Relaxed structures from a DFT study of interstitial H near the interface of SiO2 on Si0.75Ge0.25(110) strained to Si

They can include metastable forms and reference structures, such as a clean host or a free molecule. Learned potentials proposed many of the starting structures, and made any amorphous part.

A periodic cell (Ge48H13O146Si256, net moment 1 μB), relaxed in HSE06:
463
Lattice="10.8886 11.5491 0 -10.8886 11.5491 0 -0.1192 0.8476 31.2664" pbc="T T T"
H -1.381 16.256 0.051
Si -2.475 17.194 0.466
Si 1.491 4.083 0.564
Si -2.928 6.059 0.642
Si -9.384 11.867 0.649
Si 1.502 11.866 0.642
Si 1.523 15.642 0.567
Si 2.831 6.028 0.691
Si 1.451 7.899 0.667
Si -8.154 9.878 0.733
Si 2.728 9.869 0.725
Si -2.957 13.69 0.675
Si 7.937 13.686 0.652
Si 2.868 17.585 0.692
Si 1.471 19.447 0.67
Si 6.759 7.964 0.821
Si -2.827 9.922 0.808
Si 8.095 9.897 0.787
Si 2.909 13.743 0.799
Si -7.99 13.756 0.803
Si -4.178 8.017 0.853
Si 6.633 11.729 0.857
Si -4.258 11.755 0.861
Si -4.191 15.67 0.864
Si 6.685 15.661 0.853
Si 0.002 0.301 2.519
Si -1.396 2.195 2.474
Si 0.005 4.117 2.469
Si -1.402 6.021 2.475
Si 0 11.858 2.515
Si -1.386 13.769 2.478
Si 0.017 15.697 2.478
Si -1.396 17.615 2.547
Ge 0.002 7.954 2.581
Si -1.357 9.932 2.622
Ge 0.036 19.514 2.598
Si -1.346 21.471 2.621
Si 4.016 6.037 2.715
Si -6.897 9.9 2.718
Si 4.004 9.883 2.698
Si 4.032 17.591 2.725
Ge -5.491 7.99 2.808
Ge 5.414 7.959 2.774
Si -5.542 11.793 2.789
Si 5.357 11.776 2.79
Si -6.827 13.735 2.803
Si 4.062 13.714 2.803
Ge -5.474 15.685 2.827
Ge 5.407 15.665 2.828
Si 1.282 4.157 4.492
Si -2.689 6.043 4.503
Si 1.242 11.81 4.542
Si -2.726 13.747 4.475
Si 8.157 13.738 4.474
Si 1.292 15.702 4.498
Si -2.692 17.608 4.541
Si 2.662 6.045 4.607
Si 1.294 7.939 4.616
Ge -2.704 9.908 4.607
Ge 2.652 9.889 4.64
Ge 8.186 9.9 4.603
Si -9.65 11.815 4.55
Si -4.102 11.842 4.62
Si 6.788 11.832 4.625
Si 2.672 17.59 4.614
Si 1.313 19.492 4.634
Si -4.06 7.945 4.683
Si 6.816 7.948 4.679
Ge -8.237 9.903 4.659
Ge -8.275 13.747 4.651
Ge 2.617 13.739 4.654
Si -4.025 15.685 4.679
Si 6.861 15.677 4.674
Si -0.037 0.24 6.514
Ge -1.423 2.164 6.483
Ge -0.022 4.148 6.497
Si 4.079 6.041 6.504
Si -1.391 6.087 6.467
Si -0.033 11.787 6.509
Ge -1.419 13.714 6.484
Ge -0.016 15.697 6.501
Si -1.385 17.637 6.49
Si 4.086 17.591 6.509
Si -5.452 7.971 6.578
Si -0.028 7.979 6.553
Si 5.426 7.973 6.573
Si -6.796 9.901 6.577
Si -1.375 9.888 6.583
Si 4.08 9.898 6.571
Si -5.425 11.809 6.564
Si 5.461 11.801 6.565
Ge -6.812 13.756 6.597
Ge 4.081 13.752 6.598
Si -5.419 15.694 6.563
Si 5.471 15.692 6.563
Si -0.022 19.527 6.563
Si -1.374 21.434 6.582
Ge -2.765 6.062 8.423
Ge -2.765 17.611 8.436
Si 1.334 4.106 8.481
Ge 2.715 6.051 8.472
Si -4.139 8.008 8.528
Si 1.336 7.998 8.476
Si 6.747 8.007 8.522
Si -8.146 9.874 8.507
Si -2.742 9.899 8.497
Si 2.736 9.874 8.504
Si 8.146 9.896 8.495
Ge -9.542 11.815 8.473
Si -4.094 11.816 8.491
Ge 1.345 11.817 8.472
Si 6.793 11.812 8.491
Si -2.761 13.738 8.47
Si 8.125 13.736 8.469
Si -8.187 13.77 8.535
Si 2.703 13.769 8.535
Si -4.113 15.649 8.496
Si 6.776 15.649 8.496
Si 1.337 15.655 8.485
Ge 2.719 17.6 8.475
Si 1.342 19.548 8.483
Si -1.399 2.186 10.39
Si -0.012 4.083 10.407
Ge -1.342 6.063 10.395
Si 4.078 6.087 10.426
Si 0.018 8.023 10.429
Si -1.376 9.902 10.411
Ge -5.483 11.814 10.443
Si -0.037 11.82 10.436
Ge 5.404 11.812 10.443
Si -1.399 13.738 10.392
Si -0.01 15.634 10.41
Ge -1.341 17.613 10.405
Si 4.08 17.637 10.429
Si 0.02 19.572 10.433
Si -1.376 21.449 10.41
Si -0.036 23.368 10.436
Si -5.457 7.987 10.48
Si 5.43 7.987 10.476
Si -6.852 9.861 10.472
Si 4.034 9.86 10.468
Si 4.011 13.75 10.466
Si -6.879 13.75 10.466
Ge -5.473 15.672 10.458
Ge 5.416 15.673 10.459
Si 1.32 4.101 12.345
Ge 2.676 6.067 12.346
Si -2.756 13.744 12.315
Si 8.133 13.742 12.314
Si 1.32 15.651 12.348
Ge 2.677 17.617 12.349
Ge -2.752 6.055 12.38
Si -4.143 7.995 12.434
Si 1.308 8.024 12.401
Si 6.744 7.994 12.431
Si -8.18 9.901 12.416
Ge -2.726 9.902 12.384
Si 2.707 9.901 12.414
Ge 8.162 9.901 12.383
Si -9.544 11.804 12.353
Si -4.112 11.838 12.399
Si 1.345 11.805 12.352
Si 6.776 11.836 12.398
Si -8.212 13.736 12.391
Si 2.677 13.736 12.391
Si -4.106 15.644 12.409
Si 6.784 15.643 12.409
Ge -2.753 17.605 12.387
Si 1.309 19.573 12.405
Ge -1.365 2.218 14.242
Ge -1.364 13.768 14.242
Si 0.01 4.156 14.288
Si -1.355 6.066 14.3
Ge 4.101 6.069 14.324
Si -0.026 7.982 14.347
Si -5.47 11.828 14.318
Ge 0.018 11.782 14.34
Si 5.418 11.827 14.316
Si -6.832 13.721 14.294
Si 4.057 13.722 14.294
Si -5.466 15.621 14.321
Si 5.424 15.621 14.322
Si 0.011 15.706 14.291
Si -1.356 17.616 14.307
Ge 4.103 17.618 14.326
Si -0.026 19.531 14.35
Ge 0.018 23.33 14.341
Si -5.461 8.038 14.391
Si 5.426 8.038 14.388
Si -6.855 9.922 14.384
Si -1.402 9.865 14.372
Si 4.032 9.922 14.382
Si -1.402 21.413 14.371
Si 1.461 4.101 16.141
Si 1.462 15.652 16.145
Ge -2.812 6.06 16.186
Si -4.13 11.828 16.244
Si 6.757 11.828 16.242
Si -8.108 13.721 16.25
Si 2.781 13.722 16.25
Si -4.146 15.64 16.25
Ge -2.814 17.609 16.192
Si 2.729 6.038 16.258
Si -2.812 9.91 16.254
Si 8.076 9.91 16.253
Si -9.529 11.852 16.326
Si 1.359 11.854 16.324
Ge -2.686 13.745 16.259
Ge 8.202 13.745 16.26
Si 6.743 15.641 16.251
Si 2.731 17.588 16.261
Si -4.199 8.022 16.386
Ge 1.304 7.975 16.357
Si 6.687 8.024 16.385
Si -8.178 9.927 16.367
Si 2.709 9.928 16.366
Ge 1.305 19.524 16.359
Si -1.37 5.942 18.039
Si -1.371 17.491 18.046
Si 0.192 4.201 18.056
Si 0.193 15.751 18.06
Si -1.215 2.331 18.165
Si 4.039 5.986 18.193
Si -0.233 7.98 18.242
Si -1.479 9.98 18.162
Si -5.434 11.798 18.2
Si -0.03 11.818 18.245
Si 5.452 11.8 18.197
Si -6.768 13.732 18.196
Si 4.12 13.733 18.195
Si -1.215 13.881 18.164
Si -5.439 15.657 18.216
Si 5.451 15.657 18.219
Si 4.041 17.536 18.197
Si -0.232 19.529 18.242
Si -1.48 21.529 18.161
Si -0.029 23.367 18.248
Si -5.606 7.949 18.365
Si 5.276 7.952 18.359
Si -6.889 9.981 18.369
Si 3.994 9.984 18.37
O -2.285 5.501 19.341
H -7.69 13.722 19.369
H 3.199 13.723 19.369
O -2.249 14.3 19.376
O 8.642 14.302 19.378
O -2.281 17.048 19.35
O 1.045 4.346 19.474
O -4.459 11.732 19.524
O 6.432 11.737 19.518
O 1.045 15.897 19.478
O 3.115 5.969 19.551
O -2.355 10.131 19.554
O 8.53 10.126 19.551
O -10.033 11.596 19.616
O 0.852 11.595 19.615
O 6.397 15.649 19.575
O -4.493 15.651 19.571
O 3.114 17.52 19.553
O -7.762 10.293 19.744
O 3.124 10.298 19.747
O -4.802 7.688 19.798
O 6.077 7.691 19.794
Si -2.916 4.126 19.922
Si -2.918 15.672 19.922
Si 1.915 5.339 20.416
Si 1.914 16.893 20.419
Si 0.285 7.93 20.518
Si -3.463 10.874 20.457
Si 7.423 10.874 20.451
Si 0.285 19.485 20.518
Si -9.114 10.664 20.57
Si 1.768 10.663 20.571
O 1.026 6.558 20.987
O 1.084 9.261 20.978
O 1.024 18.113 20.987
O 1.085 20.815 20.981
H -1.029 7.961 21.185
H -1.029 19.519 21.184
Si -4.775 8.203 21.325
Si 6.103 8.209 21.319
O -4.23 9.723 21.294
O 6.647 9.729 21.287
O -2.609 4.134 21.48
O -2.816 11.91 21.511
O 8.076 11.907 21.505
O -2.621 15.67 21.483
O 2.498 4.515 21.662
O 2.495 16.075 21.67
O -8.929 11.474 21.944
O 1.939 11.472 21.948
O -6.249 8.235 22.007
O 4.63 8.242 22.004
O -3.895 7.229 22.294
O -3.902 18.783 22.282
O -7.806 13.661 22.586
O 3.067 13.66 22.565
O -5.941 15.526 22.565
O 4.942 15.52 22.563
Si -7.536 15.245 22.73
Si 3.347 15.241 22.727
Si -2.166 4.606 22.936
Si -2.171 16.156 22.932
O -1.706 6.164 23.011
Si -3.193 12.388 23.008
Si 7.698 12.388 23
O -4.286 13.566 23.02
O 6.609 13.569 23.008
O -1.709 17.715 22.985
Si -8.812 12.534 23.154
Si 2.064 12.54 23.151
O -0.934 3.718 23.454
Si -2.786 7.278 23.491
O -0.936 15.275 23.455
Si -2.783 18.834 23.468
O 0.699 1.69 23.633
Si -6.432 8.348 23.612
Si 4.45 8.358 23.609
O 0.692 13.248 23.645
Si -4.81 14.973 23.596
Si 6.079 14.971 23.59
O -2.466 20.425 23.647
O -2.463 8.868 23.668
O -3.531 4.391 23.8
O -3.87 11.162 23.776
O 7.014 11.167 23.771
O -1.863 12.829 23.78
O 9.03 12.822 23.772
O -3.53 15.94 23.806
O -7.661 9.303 23.983
O 3.226 9.317 23.989
Si -0.685 2.291 24.177
O 4.098 6.892 24.214
O 5.834 8.921 24.246
Si -0.693 13.851 24.186
O 4.107 18.429 24.215
O 2.937 4.076 24.256
O -5.053 8.918 24.255
O 2.934 15.601 24.259
Si -3.651 9.716 24.413
Si 7.236 9.719 24.401
O -8.208 11.789 24.462
O 2.679 11.803 24.457
H 0.402 9.214 24.828
O 0.805 10.081 24.847
H 0.4 20.751 24.839
O 0.806 21.617 24.843
Si -8.488 10.278 24.976
Si 2.4 10.295 24.978
O -5.551 14.842 25.039
O 5.344 14.837 25.034
O -3.042 18.405 25.026
O -3.055 6.849 25.051
Si 3.894 15.35 25.547
Si -6.996 15.373 25.547
Si 3.593 6.718 25.746
Si 3.594 18.252 25.745
O -0.772 2.536 25.783
O -0.794 14.106 25.791
O 1.992 18.515 25.848
O 1.989 6.956 25.86
O -3.284 9.944 25.967
O 7.601 9.94 25.957
O -0.604 7.152 26.143
O -0.608 18.736 26.169
O -1.824 4.88 26.34
O 4.003 5.256 26.298
Si -2.082 6.473 26.293
O 3.986 16.784 26.298
Si -2.089 18.053 26.287
O -1.81 16.464 26.358
O -7.998 10.035 26.506
O 2.892 10.071 26.51
H -4.234 12.265 26.485
H 6.656 12.261 26.48
O 3.276 14.22 26.503
O -7.639 14.263 26.508
O -6.531 7.839 26.588
O 4.34 7.869 26.579
Si 0.799 7.046 26.946
Si 0.81 18.598 26.945
Si -1.42 3.441 26.957
Si -4.111 10.9 26.995
Si 6.783 10.897 26.991
Si -1.42 15.02 26.971
O -5.557 10.254 27.201
O 5.338 10.257 27.223
Si -6.806 9.27 27.289
Si 4.073 9.292 27.295
O -2.76 7.029 27.645
O 8.145 14.35 27.646
O -2.833 18.62 27.599
O -2.754 14.416 27.671
O -9.467 12.864 27.828
O 1.397 12.857 27.811
O 0.875 5.791 27.931
O 1.008 8.33 27.888
Si 2.676 13.827 27.936
Si -8.212 13.864 27.95
O 0.897 17.323 27.901
O 1.041 19.862 27.91
O -0.392 3.598 28.198
O -0.377 15.149 28.204
O -3.386 10.908 28.437
O 7.524 10.903 28.425
O -1.001 12.045 28.579
O 9.911 12.039 28.566
O 2.188 3.659 28.712
O -1.195 9.448 28.728
O 2.214 15.188 28.681
O -1.167 20.993 28.708
Si 0.799 4.474 28.834
O -7.02 8.882 28.849
O 3.77 13.042 28.835
O -7.085 13.107 28.828
Si 0.835 16.014 28.816
O -3.503 4.947 28.946
O 3.843 8.903 28.856
Si -3.464 6.544 29.007
O 5.78 7.053 28.973
Si -10.308 12.13 28.988
Si 0.561 12.132 28.982
Si 7.471 14.901 29.013
O -3.383 16.577 29.047
Si -3.549 18.17 28.965
O -4.969 7.135 29.096
Si 0.365 9.197 29.071
Si -1.944 10.832 29.105
Si 8.969 10.824 29.086
O 5.953 14.383 29.11
O -4.939 14.516 29.135
Si -3.398 14.971 29.052
Si 0.389 20.744 29.075
O 1.125 10.623 29.15
O 1.148 22.171 29.156
Si 4.721 7.938 29.821
Si -6.12 7.984 29.858
Si 4.81 13.609 29.93
Si -6.061 13.685 29.932
O -2.577 6.974 30.306
O 8.324 14.464 30.331
O -2.825 18.838 30.265
O 0.55 4.843 30.388
O -10.197 12.879 30.419
O 0.692 12.883 30.411
O -2.567 14.459 30.353
O 0.629 16.396 30.368
O 0.488 8.521 30.529
O 0.489 20.074 30.54
O 3.719 6.973 30.644
O -2.043 10.91 30.708
O 8.874 10.909 30.692
O 3.782 18.534 30.665
O 5.577 8.857 30.841
O 5.515 12.443 30.798
O -5.348 12.509 30.778
O -5.371 8.989 30.873
H 3.564 10.721 30.859
H -7.315 10.756 30.871
O -6.903 14.628 30.938
O 3.992 14.584 30.926
H -5.274 16.613 31.009
H 5.586 16.553 31.009

A periodic cell (Ge48H13O146Si256, charge -1), relaxed in HSE06:
463
Lattice="10.8886 11.5491 0 -10.8886 11.5491 0 -0.1192 0.8476 31.2664" pbc="T T T"
H -1.244 16.915 0.136
Si -2.59 17.547 0.443
Si 1.5 4.087 0.574
Si 1.482 15.648 0.588
Si 2.841 6.033 0.702
Si -2.93 6.076 0.652
Si 1.462 7.903 0.68
Si 2.748 9.869 0.739
Si -9.378 11.873 0.657
Si 1.513 11.862 0.658
Si -2.936 13.729 0.656
Si 7.93 13.699 0.664
Si 2.841 17.588 0.699
Si 1.429 19.439 0.697
Si 6.847 7.876 0.757
Si -8.178 9.866 0.756
Si -2.83 9.943 0.821
Si 8.05 9.89 0.785
Si -7.974 13.762 0.809
Si 2.892 13.761 0.811
Si -4.065 15.762 0.838
Si -4.182 8.035 0.864
Si 6.635 11.744 0.867
Si -4.246 11.791 0.868
Si 6.686 15.677 0.865
Si -0.005 0.29 2.519
Si -1.394 2.194 2.479
Si 0.009 4.116 2.472
Si -1.396 6.023 2.479
Si 0.008 11.855 2.527
Si -1.375 13.762 2.476
Si -0.017 15.717 2.5
Ge 0.005 7.957 2.587
Si -1.353 9.933 2.63
Si -1.502 17.568 2.611
Ge -0.029 19.455 2.62
Si -1.359 21.456 2.607
Si 4.065 6.05 2.705
Ge 5.493 7.958 2.725
Si -6.898 9.912 2.726
Si 4.048 9.861 2.699
Si 4.017 17.595 2.729
Ge -5.502 7.994 2.814
Si -5.534 11.803 2.794
Si 5.355 11.788 2.797
Si 4.055 13.72 2.811
Si -6.785 13.766 2.796
Ge -5.403 15.708 2.787
Ge 5.398 15.674 2.834
Si 1.298 4.165 4.488
Si -2.689 6.045 4.504
Si -9.641 11.825 4.542
Si 1.259 11.804 4.546
Si 8.156 13.74 4.477
Si -2.723 13.754 4.473
Si 1.28 15.708 4.499
Si 2.689 6.048 4.59
Si 1.312 7.939 4.614
Ge -2.706 9.911 4.611
Ge 2.676 9.886 4.63
Ge 8.189 9.897 4.601
Si 6.79 11.831 4.628
Si -4.098 11.85 4.627
Ge -8.255 13.756 4.635
Si -2.672 17.608 4.642
Si 2.661 17.596 4.62
Si 1.298 19.498 4.625
Si -4.062 7.948 4.684
Si 6.824 7.94 4.686
Ge -8.242 9.903 4.665
Ge 2.612 13.75 4.662
Si -4.018 15.695 4.694
Si 6.86 15.68 4.675
Si -0.03 0.245 6.508
Ge -1.417 2.169 6.481
Ge -0.012 4.152 6.491
Si 4.086 6.043 6.502
Si -1.384 6.09 6.465
Si -0.019 7.979 6.549
Si -0.026 11.787 6.508
Ge -1.412 13.715 6.48
Ge -0.013 15.701 6.513
Si 4.083 17.593 6.509
Si -5.454 7.972 6.579
Si 5.432 7.977 6.573
Si -6.797 9.904 6.58
Si -1.369 9.888 6.583
Si 4.084 9.898 6.575
Si -5.425 11.811 6.568
Si 5.463 11.803 6.567
Ge -6.814 13.757 6.599
Ge 4.082 13.752 6.6
Si -5.42 15.69 6.566
Si 5.47 15.694 6.565
Si -1.378 17.642 6.565
Si -0.016 19.533 6.573
Si -1.369 21.439 6.579
Ge -2.762 6.064 8.42
Si 1.337 4.109 8.48
Ge 2.719 6.053 8.467
Si -4.137 8.01 8.528
Si 1.339 7.999 8.476
Si 6.75 8.01 8.526
Si -8.142 9.878 8.513
Si -2.739 9.899 8.496
Si 2.737 9.876 8.504
Si 8.152 9.898 8.495
Ge -9.542 11.816 8.474
Si -4.09 11.818 8.492
Ge 1.347 11.818 8.474
Si 6.798 11.814 8.491
Si -2.756 13.739 8.466
Si 8.129 13.739 8.467
Si -8.189 13.77 8.536
Si 2.708 13.77 8.54
Si -4.111 15.65 8.499
Si 1.342 15.654 8.492
Si 6.779 15.651 8.495
Ge -2.764 17.612 8.486
Ge 2.719 17.602 8.478
Si 1.347 19.554 8.489
Si -1.398 2.188 10.39
Si -0.011 4.085 10.406
Ge -1.341 6.065 10.395
Si 4.081 6.089 10.422
Si 0.019 8.024 10.427
Si -1.375 9.903 10.411
Ge -5.48 11.817 10.444
Si -0.036 11.823 10.435
Ge 5.408 11.813 10.442
Si -1.398 13.74 10.39
Si -0.007 15.635 10.417
Ge -1.338 17.613 10.44
Si 4.082 17.639 10.429
Si 0.023 19.574 10.44
Si -1.374 21.45 10.412
Si -0.036 23.368 10.437
Si -5.455 7.989 10.481
Si 5.431 7.99 10.475
Si -6.849 9.864 10.477
Si 4.035 9.862 10.468
Si 4.015 13.75 10.469
Si -6.879 13.751 10.467
Ge -5.473 15.672 10.459
Ge 5.419 15.674 10.458
Si 1.32 4.103 12.344
Ge 2.677 6.069 12.343
Si -2.757 13.746 12.31
Si 8.133 13.743 12.314
Ge 2.678 17.619 12.349
Ge -2.752 6.056 12.38
Si -4.143 7.996 12.436
Si 1.308 8.024 12.4
Si 6.744 7.995 12.431
Si -8.178 9.903 12.42
Ge -2.726 9.903 12.383
Si 2.707 9.903 12.411
Ge 8.163 9.901 12.385
Si -9.543 11.805 12.354
Si -4.112 11.84 12.4
Si 1.346 11.806 12.35
Si 6.777 11.837 12.397
Si -8.212 13.736 12.392
Si 2.679 13.737 12.393
Si -4.107 15.645 12.412
Si 6.785 15.645 12.409
Si 1.323 15.652 12.353
Ge -2.753 17.605 12.41
Si 1.311 19.575 12.41
Ge -1.365 2.218 14.242
Ge -1.363 13.77 14.232
Si 0.01 4.156 14.287
Si -1.356 6.067 14.301
Ge 4.099 6.069 14.322
Si -0.027 7.983 14.345
Si -5.47 11.829 14.319
Ge 0.016 11.783 14.336
Si 5.418 11.828 14.313
Si -6.834 13.721 14.296
Si 4.057 13.722 14.296
Si -5.467 15.621 14.322
Si 5.424 15.622 14.321
Si 0.012 15.707 14.295
Si -1.356 17.616 14.324
Ge 4.102 17.619 14.327
Ge 0.018 23.331 14.342
Si -5.461 8.038 14.394
Si 5.424 8.039 14.383
Si -6.855 9.923 14.388
Si -1.403 9.866 14.371
Si 4.031 9.924 14.378
Si -0.026 19.532 14.354
Si -1.402 21.414 14.373
Si 1.458 4.1 16.141
Si 1.46 15.652 16.148
Ge -2.813 6.06 16.188
Si -4.129 11.829 16.244
Si 6.757 11.83 16.238
Ge -2.684 13.745 16.246
Si 2.779 13.723 16.25
Ge -2.816 17.609 16.205
Si 2.724 6.037 16.255
Si -2.813 9.91 16.253
Si 8.075 9.911 16.254
Si -9.531 11.852 16.327
Si 1.356 11.854 16.32
Si -8.11 13.721 16.251
Ge 8.203 13.746 16.26
Si -4.147 15.639 16.251
Si 6.742 15.641 16.251
Si 2.729 17.588 16.261
Si -4.2 8.022 16.391
Ge 1.302 7.976 16.355
Si 6.686 8.025 16.376
Si -8.179 9.927 16.371
Si 2.705 9.931 16.358
Ge 1.303 19.524 16.363
Si -1.371 5.94 18.043
Si 0.192 4.2 18.058
Si -1.216 13.876 18.148
Si 0.191 15.749 18.064
Si -1.375 17.487 18.058
Si -1.217 2.331 18.167
Si 4.035 5.986 18.188
Si -0.235 7.979 18.24
Si -1.483 9.978 18.162
Si -5.434 11.799 18.198
Si -0.032 11.815 18.24
Si 5.451 11.805 18.189
Si -6.77 13.731 18.196
Si 4.117 13.736 18.194
Si -5.443 15.657 18.215
Si 5.449 15.659 18.217
Si 4.038 17.537 18.196
Si -0.237 19.528 18.245
Si -1.483 21.53 18.163
Si -0.031 23.367 18.248
Si 5.266 7.957 18.336
Si -5.609 7.95 18.369
Si -6.89 9.984 18.371
Si 3.992 9.989 18.357
O -2.283 5.5 19.348
O -2.273 14.284 19.343
H -7.688 13.72 19.373
H 3.202 13.724 19.372
O 8.643 14.303 19.382
O -2.277 17.034 19.365
O 1.047 4.345 19.474
O 3.116 5.97 19.55
O -4.463 11.728 19.526
O 6.434 11.751 19.508
O 1.042 15.892 19.484
O -2.358 10.128 19.554
O 8.528 10.133 19.554
O -10.035 11.595 19.617
O 0.851 11.594 19.61
O 6.396 15.65 19.572
O -4.5 15.653 19.573
O 3.109 17.521 19.55
O -7.758 10.303 19.748
O 3.123 10.294 19.736
O -4.814 7.682 19.807
O 6.073 7.704 19.766
Si -2.919 4.126 19.925
Si -2.923 15.653 19.915
Si 1.916 5.34 20.416
Si 7.417 10.884 20.446
Si 1.911 16.893 20.42
Si 0.283 7.93 20.515
Si -3.468 10.868 20.458
Si 0.286 19.487 20.518
Si -9.114 10.666 20.572
Si 1.77 10.661 20.562
O 1.025 6.559 20.984
O 1.084 9.261 20.972
O 1.021 18.113 20.986
O 1.093 20.813 20.978
H -1.029 7.961 21.185
H -1.028 19.532 21.182
Si -4.784 8.199 21.334
Si 6.098 8.214 21.292
O -4.236 9.718 21.294
O 6.626 9.741 21.268
O -2.623 4.13 21.486
O -2.822 11.904 21.512
O 8.066 11.915 21.504
O -2.609 15.607 21.471
O 2.496 4.521 21.667
O 2.499 16.083 21.672
O -8.939 11.473 21.949
O 1.95 11.468 21.937
O -6.257 8.235 22.018
O 4.632 8.226 21.992
O -3.882 18.783 22.219
O -3.904 7.224 22.3
O -7.82 13.662 22.577
O 3.063 13.663 22.551
O -5.946 15.519 22.561
O 4.942 15.516 22.571
Si -7.54 15.243 22.732
Si 3.345 15.241 22.729
Si -2.175 4.599 22.942
Si -2.162 16.135 22.907
O -1.696 17.694 22.9
O -1.715 6.158 23.013
Si -3.201 12.381 23.009
Si 7.691 12.378 23.007
O -4.3 13.553 23.022
O 6.597 13.556 23.029
Si 2.066 12.538 23.139
Si -8.821 12.537 23.157
Si -2.756 18.824 23.395
O -0.942 3.711 23.454
Si -2.793 7.272 23.497
O -0.928 15.269 23.454
O 0.69 1.688 23.64
Si -6.442 8.349 23.624
Si 4.459 8.345 23.6
O 0.688 13.233 23.625
Si -4.811 14.969 23.59
Si 6.072 14.963 23.604
O -2.447 20.416 23.603
O -2.47 8.862 23.668
O -3.536 4.381 23.81
O 7.017 11.142 23.759
O -3.874 11.153 23.778
O -1.87 12.828 23.775
O 9.023 12.816 23.779
O -3.524 15.931 23.778
O -7.663 9.315 23.994
O 3.256 9.329 23.982
Si -0.695 2.287 24.187
O 4.079 6.884 24.199
O 5.859 8.884 24.22
Si -0.69 13.84 24.18
O 4.08 18.433 24.224
O 2.937 4.064 24.26
O -5.057 8.909 24.263
O 2.926 15.593 24.26
Si -3.655 9.71 24.419
Si 7.254 9.691 24.382
O 2.687 11.808 24.445
O -8.209 11.798 24.463
O 0.824 10.077 24.816
O 0.804 21.636 24.846
H 0.419 9.212 24.858
O -3.021 18.366 24.932
H 0.384 20.78 24.918
Si -8.489 10.29 24.987
Si 2.416 10.299 24.969
O 5.333 14.837 25.045
O -5.544 14.852 25.037
O -3.059 6.845 25.056
Si 3.88 15.349 25.555
Si -6.992 15.372 25.552
Si 3.583 6.719 25.737
O -0.786 2.54 25.79
O -0.777 14.083 25.784
Si 3.565 18.252 25.754
O 1.978 6.952 25.856
O 7.62 9.913 25.936
O 1.962 18.503 25.86
O -3.282 9.938 25.97
O -0.612 7.159 26.15
Si -2.117 18.017 26.229
O -0.638 18.72 26.178
O 3.998 5.26 26.293
Si -2.089 6.477 26.304
O -1.812 16.433 26.31
O 3.968 16.785 26.3
O -1.827 4.885 26.351
H 6.677 12.238 26.424
O 4.331 7.881 26.549
O -7.999 10.049 26.515
O 2.894 10.081 26.503
H -4.235 12.254 26.495
O 3.259 14.224 26.511
O -7.622 14.259 26.517
O -6.559 7.839 26.594
Si -1.427 3.445 26.971
Si 0.795 7.046 26.951
Si -4.109 10.89 27.005
Si 6.799 10.883 26.962
Si -1.422 15.002 26.955
Si 0.778 18.597 26.96
O -5.554 10.239 27.204
O 5.349 10.252 27.188
Si -6.815 9.271 27.3
Si 4.077 9.297 27.286
O -2.972 18.578 27.457
O -2.773 7.04 27.649
O -2.751 14.378 27.646
O 8.136 14.358 27.658
O -9.476 12.874 27.822
O 1.389 12.864 27.824
O 0.865 5.792 27.934
O 1.009 8.332 27.888
O 0.87 17.342 27.938
O 1.018 19.88 27.897
Si 2.662 13.841 27.95
Si -8.212 13.863 27.955
O -0.394 3.601 28.206
O -0.389 15.152 28.191
O -3.382 10.893 28.443
O 7.529 10.922 28.397
O -1 12.039 28.591
O 9.909 12.058 28.576
O 2.19 3.665 28.705
O -1.188 9.442 28.74
O 2.194 15.205 28.684
O -1.172 21.017 28.708
Si 0.801 4.476 28.841
O 3.843 8.912 28.842
O -7.103 13.092 28.842
O 3.761 13.065 28.848
Si 0.806 16.018 28.834
O -3.503 4.96 28.947
O 5.687 6.989 28.911
O -7.029 8.888 28.859
O -3.433 16.545 28.95
Si -3.629 18.139 28.861
Si -3.474 6.556 29.016
Si -10.31 12.14 28.991
Si 0.562 12.13 28.996
Si -3.407 14.95 29.019
Si 7.462 14.914 29.025
O -4.983 7.139 29.102
Si 0.375 9.195 29.08
Si -1.941 10.825 29.117
Si 8.959 10.844 29.093
O 5.94 14.408 29.121
O -4.939 14.461 29.109
Si 0.379 20.758 29.077
O 1.148 22.182 29.148
O 1.132 10.623 29.15
Si 4.713 7.924 29.807
Si -6.132 7.989 29.872
Si 4.797 13.637 29.947
Si -6.066 13.672 29.937
O -2.862 18.857 30.057
O -2.588 6.991 30.311
O -2.563 14.47 30.327
O 8.317 14.481 30.34
O 0.559 4.845 30.394
O -10.179 12.891 30.42
O 0.694 12.873 30.427
O 0.587 16.369 30.389
O 0.503 8.521 30.537
O 0.49 20.09 30.538
O 3.682 6.981 30.627
O -2.044 10.904 30.718
O 8.847 10.943 30.692
O 3.766 18.544 30.677
O 5.584 8.824 30.818
O -5.36 12.507 30.802
O 5.5 12.474 30.815
O -5.373 8.994 30.879
H -7.343 10.725 30.891
H 3.568 10.714 30.86
O -6.901 14.637 30.927
O 3.973 14.617 30.932
H -5.207 16.609 31.024
H 5.589 16.57 31.018
